Relaxed structures: Pmn21 Cu2MgSiSe4(110) on Fm-3m ZrO2(111)

1 cell of Cu2MgSiSe4(110) on 6 of ZrO2(111), with [001] along [1-21]; the film is strained by +3.5% and −4.2% in the plane and −0.1% along its normal. The learned potential PET-MAD placed the film on the substrate, for up to three pairs of terminations. DFT then relaxed up to 6 Å on each side of the interface, with the rest of the substrate held and the rest of the film rigid, and the same atoms of each slab alone.

The interface (20 Cu, 10 Mg, 84 O, 40 Se, 10 Si and 42 Zr atoms), relaxed in r2SCAN+rVV10:
206
Lattice="0 6.2226 0 -10.7778 0 0 0 0 60.48" pbc="T T F"
O -10.775 2.074 7.274
O -7.182 2.074 7.274
O -3.59 2.074 7.274
O -8.979 5.186 7.274
O -5.386 5.186 7.274
O -1.793 5.186 7.274
Zr -8.983 3.103 8.068
Zr -5.391 3.103 8.068
Zr -1.798 3.103 8.068
Zr -7.187 6.214 8.068
Zr -3.594 6.214 8.068
Zr -0.002 6.214 8.068
O -8.979 1.035 8.808
O -5.387 1.035 8.808
O -1.794 1.035 8.808
O -10.776 4.146 8.808
O -7.183 4.146 8.808
O -3.591 4.146 8.808
O -8.981 3.109 10.215
O -5.388 3.109 10.215
O -1.796 3.109 10.215
O -7.184 6.221 10.215
O -3.592 6.221 10.215
O 0.001 6.221 10.215
Zr -8.986 1.035 10.961
Zr -5.393 1.035 10.961
Zr -1.801 1.035 10.961
Zr -7.19 4.146 10.961
Zr -3.597 4.146 10.961
Zr -0.004 4.146 10.961
O -7.184 2.072 11.69
O -3.592 2.072 11.69
O 0.001 2.072 11.69
O -8.981 5.184 11.69
O -5.388 5.184 11.69
O -1.796 5.184 11.69
O -8.982 1.037 13.16
O -5.389 1.037 13.16
O -1.796 1.037 13.16
O -7.185 4.148 13.16
O -3.593 4.148 13.16
O 0 4.148 13.16
Zr -7.185 2.074 13.893
Zr -3.593 2.074 13.893
Zr 0 2.074 13.893
Zr -8.982 5.186 13.893
Zr -5.389 5.186 13.893
Zr -1.796 5.186 13.893
O -7.185 0 14.627
O -3.593 0 14.627
O 0 0 14.627
O -8.982 3.111 14.627
O -5.389 3.111 14.627
O -1.796 3.111 14.627
O -7.185 2.074 16.093
O -3.593 2.074 16.093
O 0 2.074 16.093
O -8.982 5.186 16.093
O -5.389 5.186 16.093
O -1.796 5.186 16.093
Zr -7.185 0 16.827
Zr -3.593 0 16.827
Zr 0 0 16.827
Zr -8.982 3.111 16.827
Zr -5.389 3.111 16.827
Zr -1.796 3.111 16.827
O -8.982 1.037 17.56
O -5.389 1.037 17.56
O -1.796 1.037 17.56
O -7.185 4.148 17.56
O -3.593 4.148 17.56
O 0 4.148 17.56
O -7.185 0 19.027
O -3.593 0 19.027
O 0 0 19.027
O -8.982 3.111 19.027
O -5.389 3.111 19.027
O -1.796 3.111 19.027
Zr -8.982 1.037 19.76
Zr -5.389 1.037 19.76
Zr -1.796 1.037 19.76
Zr -7.185 4.148 19.76
Zr -3.593 4.148 19.76
Zr 0 4.148 19.76
O -7.185 2.074 20.493
O -3.593 2.074 20.493
O 0 2.074 20.493
O -8.982 5.186 20.493
O -5.389 5.186 20.493
O -1.796 5.186 20.493
O -5.408 1.038 21.947
O -1.778 1.052 21.939
O -8.985 0.984 22.008
O -3.592 4.14 21.98
O -10.773 4.175 21.97
O -7.194 4.173 21.968
Zr -3.592 2.07 22.65
Zr -7.173 2.073 22.704
Zr -0.018 2.065 22.714
Zr -8.988 5.165 22.679
Zr -5.353 5.182 22.738
Zr -1.82 5.186 22.738
O -3.58 0.057 23.358
O -8.981 3.102 23.381
O -5.433 3.096 23.425
O -1.757 3.109 23.445
O -7.098 6.202 23.532
O -0.109 6.218 23.533
O -3.599 2.091 24.771
O -9.026 5.153 24.803
O -10.707 2.114 24.865
O -7.253 2.128 24.864
O -5.101 5.085 24.919
O -2.026 5.117 24.954
Zr -8.988 3.155 25.509
Zr -7.23 0.016 25.63
Zr -3.582 0.222 25.597
Zr -5.422 3.117 25.596
Zr -1.763 3.116 25.619
Zr -10.767 6.218 25.671
O -5.462 1.03 26.271
O -1.721 1.076 26.295
O -7.171 4.251 26.279
O -8.977 0.941 26.376
O -0.036 4.187 26.368
O -3.599 3.528 26.73
Mg -3.841 3.568 28.64
Se -3.629 6.138 28.569
Se -6.292 2.814 28.889
Se -10.743 6.122 29.414
Cu -5.63 0.66 29.479
Si -2.026 0.537 30.096
Se -1.938 2.825 30.143
Cu -10.627 3.968 30.217
Si -6.88 3.562 30.938
Se -7.095 5.826 30.911
Cu -9.382 0.305 31.33
Se -8.996 2.723 31.291
Cu -3.078 3.648 32.088
Se -2.773 6.012 32.141
Se -5.349 2.956 32.544
Mg -5.299 0.37 32.597
Mg -9.945 3.499 33.563
Se -9.894 6.051 33.632
Se -1.647 2.89 33.939
Cu -1.383 0.53 33.979
Cu -6.16 3.617 34.701
Se -6.245 5.975 34.94
Si -8.399 0.489 35.263
Se -8.306 2.758 35.343
Se -2.457 5.877 35.937
Si -2.34 3.607 35.998
Se -4.491 2.871 36.316
Cu -4.608 0.51 36.582
Cu -9.388 3.614 37.298
Se -9.079 5.983 37.323
Mg -0.798 0.394 37.721
Se -0.887 2.95 37.654
Mg -5.377 3.508 38.671
Se -5.332 6.058 38.768
Cu -7.613 0.53 39.118
Se -7.878 2.89 39.079
Cu -1.612 3.617 39.84
Se -1.698 5.975 40.079
Si -3.852 0.489 40.402
Se -3.758 2.758 40.482
Si -8.57 3.607 41.137
Se -8.688 5.877 41.076
Se -10.722 2.871 41.456
Cu -0.061 0.51 41.721
Cu -4.84 3.614 42.437
Se -4.532 5.983 42.462
Se -7.118 2.95 42.793
Mg -7.029 0.394 42.86
Mg -0.829 3.508 43.81
Se -0.785 6.058 43.908
Se -3.331 2.89 44.218
Cu -3.066 0.53 44.258
Cu -7.843 3.617 44.98
Se -7.928 5.975 45.218
Si -10.082 0.489 45.542
Se -9.989 2.758 45.621
Se -4.14 5.877 46.216
Si -4.023 3.607 46.276
Se -6.175 2.871 46.595
Cu -6.291 0.51 46.861
Cu -0.293 3.614 47.577
Se -10.762 5.983 47.602
Se -2.571 2.95 47.932
Mg -2.482 0.394 48
Mg -7.129 3.499 48.935
Se -7.104 6.071 49.018
Se -9.641 2.921 49.43
Cu -9.377 0.533 49.498
Cu -3.082 3.337 50.246
Se -3.485 5.793 50.229
Si -5.559 0.44 50.641
Se -5.422 2.719 50.693
Cu -1.914 0.96 51.187
Se -10.594 5.963 51.423
Si -10.406 3.681 51.494
Mg -8.436 0.865 52.131
Se -1.694 3.037 52.133
Cu -6.978 3.75 52.12
Se -6.238 5.953 52.677
Se -8.963 3.102 53.166

The strained slab of Pmn21 Cu2MgSiSe4(110) alone (20 Cu, 10 Mg, 40 Se and 10 Si atoms), relaxed in r2SCAN+rVV10:
80
Lattice="0 6.2226 0 -10.7778 0 0 0 0 38.4" pbc="T T F"
Se -3.502 6.21 6.796
Se -6.229 2.837 7.286
Cu -5.5 0.634 7.838
Mg -4.042 3.981 7.836
Se -10.764 6.13 7.891
Si -2.07 0.549 8.49
Se -1.902 2.835 8.563
Cu -10.608 4.018 8.771
Si -6.905 3.554 9.322
Se -7.055 5.837 9.258
Se -8.984 2.689 9.735
Cu -9.378 0.24 9.77
Cu -3.08 3.656 10.489
Se -2.831 6.032 10.556
Mg -5.346 0.393 11.021
Se -5.366 2.977 10.954
Mg -9.966 3.5 11.975
Se -9.916 6.05 12.059
Cu -1.409 0.531 12.4
Se -1.674 2.89 12.361
Cu -6.186 3.618 13.122
Se -6.272 5.976 13.361
Si -8.426 0.49 13.684
Se -8.333 2.759 13.764
Si -2.367 3.607 14.419
Se -2.484 5.877 14.358
Se -4.518 2.872 14.738
Cu -4.635 0.511 15.003
Cu -9.415 3.615 15.719
Se -9.106 5.984 15.744
Mg -0.825 0.395 16.142
Se -0.914 2.95 16.075
Mg -5.404 3.508 17.092
Se -5.359 6.059 17.19
Cu -7.64 0.531 17.54
Se -7.905 2.89 17.5
Cu -1.639 3.618 18.261
Se -1.725 5.976 18.5
Si -3.879 0.49 18.824
Se -3.785 2.759 18.904
Se -8.715 5.877 19.498
Si -8.597 3.607 19.558
Se -10.749 2.872 19.877
Cu -0.088 0.511 20.143
Cu -4.867 3.615 20.859
Se -4.559 5.984 20.884
Se -7.145 2.95 21.214
Mg -7.056 0.395 21.282
Mg -0.856 3.508 22.232
Se -0.812 6.059 22.329
Se -3.358 2.89 22.639
Cu -3.093 0.531 22.679
Cu -7.87 3.618 23.401
Se -7.955 5.976 23.64
Si -10.109 0.49 23.963
Se -10.016 2.759 24.043
Se -4.167 5.877 24.637
Si -4.05 3.607 24.698
Se -6.202 2.872 25.016
Cu -6.318 0.511 25.282
Cu -0.32 3.615 25.998
Se -0.012 5.984 26.023
Mg -2.509 0.395 26.421
Se -2.598 2.95 26.354
Mg -7.156 3.499 27.356
Se -7.131 6.072 27.439
Cu -9.404 0.534 27.919
Se -9.668 2.922 27.851
Se -3.512 5.793 28.65
Cu -3.109 3.337 28.667
Si -5.586 0.441 29.063
Se -5.449 2.72 29.114
Cu -1.941 0.961 29.608
Se -10.62 5.964 29.845
Si -10.433 3.682 29.916
Cu -7.005 3.751 30.541
Mg -8.463 0.866 30.552
Se -1.721 3.038 30.555
Se -6.265 5.954 31.098
Se -8.99 3.102 31.587
